Relaxed structures: P-4m2 HgCdTe2(100) [zincblende (110)] on P4/nmm BiOCl(001)

3 cells of HgCdTe2(100) on 6 of BiOCl(001), with [011] along [100]; the film is strained by +3.3% and −2.9% in the plane and +0.2% along its normal. The learned potential PET-MAD placed the film on the substrate, for up to three pairs of terminations. DFT then relaxed up to 6 Å on each side of the interface, with the rest of the substrate held and the rest of the film rigid, and the same atoms of each slab alone.

The interface (36 Bi, 15 Cd, 36 Cl, 15 Hg, 36 O and 30 Te atoms), relaxed in r2SCAN+rVV10:
168
Lattice="7.7858 0 0 0 11.6787 0 0 0 57.6" pbc="T T F"
Cl 1.946 0.004 6.807
Cl 5.839 0.004 6.807
Cl 1.946 3.897 6.807
Cl 5.839 3.897 6.807
Cl 1.946 7.79 6.807
Cl 5.839 7.79 6.807
Bi 3.888 1.946 8.183
Bi 7.781 1.946 8.183
Bi 3.888 5.839 8.183
Bi 7.781 5.839 8.183
Bi 3.888 9.732 8.183
Bi 7.781 9.732 8.183
O 3.892 0.004 9.437
O 7.785 0.004 9.437
O 1.945 1.949 9.435
O 5.838 1.949 9.435
O 3.892 3.897 9.437
O 7.785 3.897 9.437
O 1.945 5.842 9.435
O 5.838 5.842 9.435
O 3.892 7.79 9.437
O 7.785 7.79 9.437
O 1.945 9.735 9.435
O 5.838 9.735 9.435
Bi 1.944 0.005 10.685
Bi 5.837 0.005 10.685
Bi 1.944 3.898 10.685
Bi 5.837 3.898 10.685
Bi 1.944 7.79 10.685
Bi 5.837 7.79 10.685
Cl 0 1.946 12.025
Cl 3.893 1.946 12.025
Cl 0 5.839 12.025
Cl 3.893 5.839 12.025
Cl 0 9.732 12.025
Cl 3.893 9.732 12.025
Cl 1.946 0 14.2
Cl 5.839 0 14.2
Cl 1.946 3.893 14.2
Cl 5.839 3.893 14.2
Cl 1.946 7.786 14.2
Cl 5.839 7.786 14.2
Bi 0 1.946 15.53
Bi 3.893 1.946 15.53
Bi 0 5.839 15.53
Bi 3.893 5.839 15.53
Bi 0 9.732 15.53
Bi 3.893 9.732 15.53
O 0 0 16.788
O 3.893 0 16.788
O 1.946 1.946 16.788
O 5.839 1.946 16.788
O 0 3.893 16.788
O 3.893 3.893 16.788
O 1.946 5.839 16.788
O 5.839 5.839 16.788
O 0 7.786 16.788
O 3.893 7.786 16.788
O 1.946 9.732 16.788
O 5.839 9.732 16.788
Bi 1.946 0 18.047
Bi 5.839 0 18.047
Bi 1.946 3.893 18.047
Bi 5.839 3.893 18.047
Bi 1.946 7.786 18.047
Bi 5.839 7.786 18.047
Cl 0 1.946 19.377
Cl 3.893 1.946 19.377
Cl 0 5.839 19.377
Cl 3.893 5.839 19.377
Cl 0 9.732 19.377
Cl 3.893 9.732 19.377
Cl 1.946 0 21.552
Cl 5.839 0 21.552
Cl 1.946 3.893 21.552
Cl 5.839 3.893 21.552
Cl 1.946 7.786 21.552
Cl 5.839 7.786 21.552
Bi 0.005 1.938 22.882
Bi 3.887 1.953 22.884
Bi 3.897 5.833 22.887
Bi 7.783 5.85 22.88
Bi 3.895 9.733 22.877
Bi 7.783 9.731 22.887
O -0.001 0.002 24.134
O 1.944 1.95 24.141
O 5.839 1.948 24.133
O 0.002 3.897 24.14
O 3.893 3.89 24.138
O 1.945 5.834 24.136
O 5.845 5.842 24.136
O 0.003 7.781 24.134
O 3.893 7.793 24.133
O 1.95 9.736 24.134
O 5.834 9.731 24.135
O 3.892 11.675 24.138
Bi 5.833 0.002 25.376
Bi 1.935 3.898 25.388
Bi 5.854 3.889 25.379
Bi 1.955 7.788 25.373
Bi 5.832 7.787 25.401
Bi 1.95 11.671 25.394
Cl 3.91 1.867 26.739
Cl 7.751 2.008 26.738
Cl 3.906 5.909 26.712
Cl 0.009 9.714 26.711
Cl 0.016 5.799 26.775
Cl 3.874 9.744 26.772
Te 6.272 7.784 29.598
Te 1.183 11.647 29.626
Te 3.672 3.875 29.681
Cd 3.541 1.207 30.413
Cd 6.068 5.121 30.36
Cd 0.881 8.986 30.358
Hg 0.058 0.916 32.005
Hg 5.206 8.679 32.02
Hg 2.598 4.816 32.063
Te 7.72 3.795 32.157
Te 2.533 7.686 32.171
Te 5.186 11.56 32.196
Cd 3.831 0.975 34.43
Te 3.816 3.826 34.435
Cd 6.427 4.867 34.43
Te 6.411 7.719 34.435
Cd 1.236 8.76 34.43
Te 1.221 11.612 34.435
Hg 7.742 1.004 36.746
Te 7.699 3.853 36.737
Hg 2.551 4.897 36.746
Te 2.508 7.746 36.737
Hg 5.146 8.79 36.746
Te 5.104 11.639 36.737
Cd 3.831 0.975 39.046
Cd 6.427 4.867 39.046
Cd 1.236 8.76 39.046
Te 3.816 3.826 39.052
Te 6.411 7.719 39.052
Te 1.221 11.612 39.052
Hg 7.742 1.004 41.362
Te 7.699 3.853 41.354
Hg 2.551 4.897 41.362
Te 2.508 7.746 41.354
Hg 5.146 8.79 41.362
Te 5.104 11.639 41.354
Cd 3.831 0.975 43.663
Te 3.816 3.826 43.668
Cd 6.427 4.867 43.663
Te 6.411 7.719 43.668
Cd 1.236 8.76 43.663
Te 1.221 11.612 43.668
Hg 7.742 1.004 45.979
Te 7.699 3.853 45.97
Hg 2.551 4.897 45.979
Te 2.508 7.746 45.97
Hg 5.146 8.79 45.979
Te 5.104 11.639 45.97
Cd 3.885 0.933 48.35
Te 3.851 3.801 48.262
Cd 6.48 4.826 48.35
Te 6.446 7.694 48.262
Cd 1.29 8.719 48.35
Te 1.256 11.586 48.262
Hg 7.4 1.325 50.008
Hg 2.21 5.218 50.008
Hg 4.805 9.111 50.008
Te 5.018 0.068 50.792
Te 7.614 3.961 50.792
Te 2.423 7.853 50.792

The strained slab of P-4m2 HgCdTe2(100) [zincblende (110)] alone (15 Cd, 15 Hg and 30 Te atoms), relaxed in r2SCAN+rVV10:
60
Lattice="7.7858 0 0 0 11.6787 0 0 0 34.56" pbc="T T F"
Te 1.108 0.036 6.678
Te 3.704 3.929 6.679
Te 6.3 7.82 6.679
Cd 3.482 1.269 7.495
Cd 6.078 5.161 7.495
Cd 0.887 9.055 7.495
Hg 0.007 0.889 9.107
Hg 2.602 4.782 9.106
Hg 5.199 8.675 9.106
Te 7.718 3.784 9.265
Te 2.529 7.678 9.264
Te 5.123 11.571 9.264
Cd 3.821 0.985 11.519
Te 3.805 3.836 11.524
Cd 6.416 4.878 11.519
Te 6.401 7.729 11.524
Cd 1.225 8.771 11.519
Te 1.21 11.622 11.524
Hg 7.731 1.014 13.835
Te 7.688 3.863 13.827
Hg 2.54 4.907 13.835
Te 2.498 7.756 13.827
Hg 5.136 8.8 13.835
Te 5.093 11.649 13.827
Cd 3.821 0.985 16.136
Te 3.805 3.836 16.141
Cd 6.416 4.878 16.136
Te 6.401 7.729 16.141
Cd 1.225 8.771 16.136
Te 1.21 11.622 16.141
Te 7.688 3.863 18.443
Te 2.498 7.756 18.443
Te 5.093 11.649 18.443
Hg 7.731 1.014 18.452
Hg 2.54 4.907 18.452
Hg 5.136 8.8 18.452
Cd 3.821 0.985 20.752
Te 3.805 3.836 20.757
Cd 6.416 4.878 20.752
Te 6.401 7.729 20.757
Cd 1.225 8.771 20.752
Te 1.21 11.622 20.757
Hg 7.731 1.014 23.068
Te 7.688 3.863 23.059
Hg 2.54 4.907 23.068
Te 2.498 7.756 23.059
Hg 5.136 8.8 23.068
Te 5.093 11.649 23.059
Cd 3.875 0.944 25.439
Te 3.84 3.811 25.352
Cd 6.47 4.837 25.439
Te 6.436 7.704 25.352
Cd 1.279 8.729 25.439
Te 1.245 11.597 25.352
Hg 7.389 1.335 27.097
Hg 2.199 5.228 27.097
Hg 4.794 9.121 27.097
Te 5.008 0.078 27.882
Te 7.603 3.971 27.882
Te 2.412 7.864 27.882

The interface (36 Bi, 15 Cd, 36 Cl, 15 Hg, 36 O and 30 Te atoms), relaxed in r2SCAN+rVV10:
168
Lattice="7.7858 0 0 0 11.6787 0 0 0 57.6" pbc="T T F"
Cl 1.946 0.004 6.788
Cl 5.839 0.004 6.788
Cl 1.946 3.897 6.788
Cl 5.839 3.897 6.788
Cl 1.946 7.79 6.788
Cl 5.839 7.79 6.788
Bi 3.888 1.946 8.164
Bi 7.781 1.946 8.164
Bi 3.888 5.839 8.164
Bi 7.781 5.839 8.164
Bi 3.888 9.732 8.164
Bi 7.781 9.732 8.164
O 3.892 0.004 9.418
O 7.785 0.004 9.418
O 1.945 1.949 9.416
O 5.838 1.949 9.416
O 3.892 3.897 9.418
O 7.785 3.897 9.418
O 1.945 5.842 9.416
O 5.838 5.842 9.416
O 3.892 7.79 9.418
O 7.785 7.79 9.418
O 1.945 9.735 9.416
O 5.838 9.735 9.416
Bi 1.944 0.005 10.666
Bi 5.837 0.005 10.666
Bi 1.944 3.898 10.666
Bi 5.837 3.898 10.666
Bi 1.944 7.79 10.666
Bi 5.837 7.79 10.666
Cl 0 1.946 12.006
Cl 3.893 1.946 12.006
Cl 0 5.839 12.006
Cl 3.893 5.839 12.006
Cl 0 9.732 12.006
Cl 3.893 9.732 12.006
Cl 1.946 0 14.181
Cl 5.839 0 14.181
Cl 1.946 3.893 14.181
Cl 5.839 3.893 14.181
Cl 1.946 7.786 14.181
Cl 5.839 7.786 14.181
Bi 0 1.946 15.511
Bi 3.893 1.946 15.511
Bi 0 5.839 15.511
Bi 3.893 5.839 15.511
Bi 0 9.732 15.511
Bi 3.893 9.732 15.511
O 0 0 16.769
O 3.893 0 16.769
O 1.946 1.946 16.769
O 5.839 1.946 16.769
O 0 3.893 16.769
O 3.893 3.893 16.769
O 1.946 5.839 16.769
O 5.839 5.839 16.769
O 0 7.786 16.769
O 3.893 7.786 16.769
O 1.946 9.732 16.769
O 5.839 9.732 16.769
Bi 1.946 0 18.027
Bi 5.839 0 18.027
Bi 1.946 3.893 18.027
Bi 5.839 3.893 18.027
Bi 1.946 7.786 18.027
Bi 5.839 7.786 18.027
Cl 0 1.946 19.358
Cl 3.893 1.946 19.358
Cl 0 5.839 19.358
Cl 3.893 5.839 19.358
Cl 0 9.732 19.358
Cl 3.893 9.732 19.358
Cl 1.946 0 21.533
Cl 5.839 0 21.533
Cl 1.946 3.893 21.533
Cl 5.839 3.893 21.533
Cl 1.946 7.786 21.533
Cl 5.839 7.786 21.533
Bi 3.896 1.942 22.87
Bi 7.783 1.956 22.863
Bi 3.893 5.838 22.86
Bi 7.782 5.839 22.871
Bi 0.004 9.725 22.865
Bi 3.886 9.739 22.868
O 0 0.004 24.123
O 3.891 -0.001 24.12
O 1.945 1.943 24.119
O 5.844 1.947 24.12
O 0.001 3.888 24.118
O 3.891 3.899 24.117
O 1.949 5.842 24.117
O 5.832 5.838 24.118
O 3.889 7.781 24.119
O 7.783 7.789 24.116
O 1.943 9.735 24.124
O 5.839 9.733 24.114
Bi 1.935 0.006 25.37
Bi 1.951 3.894 25.358
Bi 5.832 3.894 25.383
Bi 1.949 7.78 25.375
Bi 5.83 7.788 25.359
Bi 5.85 11.675 25.362
Cl 3.903 2.011 26.706
Cl 7.782 5.819 26.692
Cl 3.905 9.655 26.71
Cl 7.755 9.795 26.725
Cl 0.02 1.909 26.752
Cl 3.875 5.852 26.755
Te 6.2 3.898 29.593
Te 1.116 7.758 29.628
Te 3.593 11.663 29.68
Hg 5.977 1.263 30.365
Hg 0.8 5.121 30.366
Hg 3.461 9.028 30.449
Cd 5.077 4.763 32.017
Cd 7.72 8.676 32.001
Cd 2.459 0.895 32.062
Te 2.449 3.743 32.14
Te 7.624 11.534 32.12
Te 5.105 7.617 32.17
Hg 6.349 0.943 34.41
Te 6.306 3.792 34.402
Hg 1.158 4.836 34.41
Te 1.116 7.685 34.402
Hg 3.753 8.729 34.41
Te 3.711 11.578 34.402
Cd 2.439 0.914 36.711
Te 2.423 3.765 36.716
Cd 5.034 4.807 36.711
Te 5.018 7.658 36.716
Cd 7.629 8.7 36.711
Te 7.614 11.551 36.716
Hg 6.349 0.943 39.027
Te 6.306 3.792 39.018
Hg 1.158 4.836 39.027
Te 1.116 7.685 39.018
Hg 3.753 8.729 39.027
Te 3.711 11.578 39.018
Cd 2.439 0.914 41.327
Te 2.423 3.765 41.333
Cd 5.034 4.807 41.327
Te 5.018 7.658 41.333
Cd 7.629 8.7 41.327
Te 7.614 11.551 41.333
Hg 6.349 0.943 43.643
Te 6.306 3.792 43.635
Hg 1.158 4.836 43.643
Te 1.116 7.685 43.635
Hg 3.753 8.729 43.643
Te 3.711 11.578 43.635
Cd 2.439 0.914 45.944
Te 2.423 3.765 45.949
Cd 5.034 4.807 45.944
Te 5.018 7.658 45.949
Cd 7.629 8.7 45.944
Te 7.614 11.551 45.949
Te 6.337 3.717 48.203
Te 1.147 7.61 48.203
Te 3.742 11.503 48.203
Hg 6.412 0.823 48.37
Hg 1.222 4.715 48.37
Hg 3.817 8.608 48.37
Cd 2.099 1.198 49.973
Cd 4.695 5.091 49.973
Cd 7.29 8.983 49.973
Te 2.323 3.855 50.794
Te 4.918 7.748 50.794
Te 7.513 11.64 50.794

The strained slab of P-4m2 HgCdTe2(100) [zincblende (110)] alone (15 Cd, 15 Hg and 30 Te atoms), relaxed in r2SCAN+rVV10:
60
Lattice="7.7858 0 0 0 11.6787 0 0 0 34.56" pbc="T T F"
Te 6.235 3.877 6.693
Te 1.045 7.77 6.693
Te 3.64 11.662 6.693
Hg 5.998 1.247 7.496
Hg 0.807 5.14 7.496
Hg 3.403 9.032 7.496
Cd 2.494 0.864 9.102
Cd 5.089 4.757 9.102
Cd 7.685 8.65 9.102
Te 2.461 3.727 9.232
Te 5.057 7.621 9.232
Te 7.652 11.514 9.232
Hg 6.347 0.931 11.498
Te 6.304 3.78 11.49
Hg 1.156 4.824 11.498
Te 1.113 7.673 11.49
Hg 3.751 8.717 11.498
Te 3.709 11.566 11.49
Cd 2.436 0.902 13.799
Te 2.421 3.753 13.804
Cd 5.032 4.795 13.799
Te 5.016 7.646 13.804
Cd 7.627 8.688 13.799
Te 7.612 11.539 13.804
Hg 6.347 0.931 16.115
Te 6.304 3.78 16.106
Hg 1.156 4.824 16.115
Te 1.113 7.673 16.106
Hg 3.751 8.717 16.115
Te 3.709 11.566 16.106
Cd 2.436 0.902 18.415
Te 2.421 3.753 18.421
Cd 5.032 4.795 18.415
Te 5.016 7.646 18.421
Cd 7.627 8.688 18.415
Te 7.612 11.539 18.421
Hg 6.347 0.931 20.731
Te 6.304 3.78 20.723
Hg 1.156 4.824 20.731
Te 1.113 7.673 20.723
Hg 3.751 8.717 20.731
Te 3.709 11.566 20.723
Cd 2.436 0.902 23.032
Te 2.421 3.753 23.037
Cd 5.032 4.795 23.032
Te 5.016 7.646 23.037
Cd 7.627 8.688 23.032
Te 7.612 11.539 23.037
Te 6.335 3.705 25.291
Te 1.145 7.598 25.291
Te 3.74 11.491 25.291
Hg 6.41 0.811 25.458
Hg 1.219 4.704 25.458
Hg 3.815 8.597 25.458
Cd 2.097 1.186 27.061
Cd 4.693 5.079 27.061
Cd 7.288 8.972 27.061
Te 2.321 3.843 27.881
Te 4.916 7.736 27.881
Te 7.511 11.629 27.881
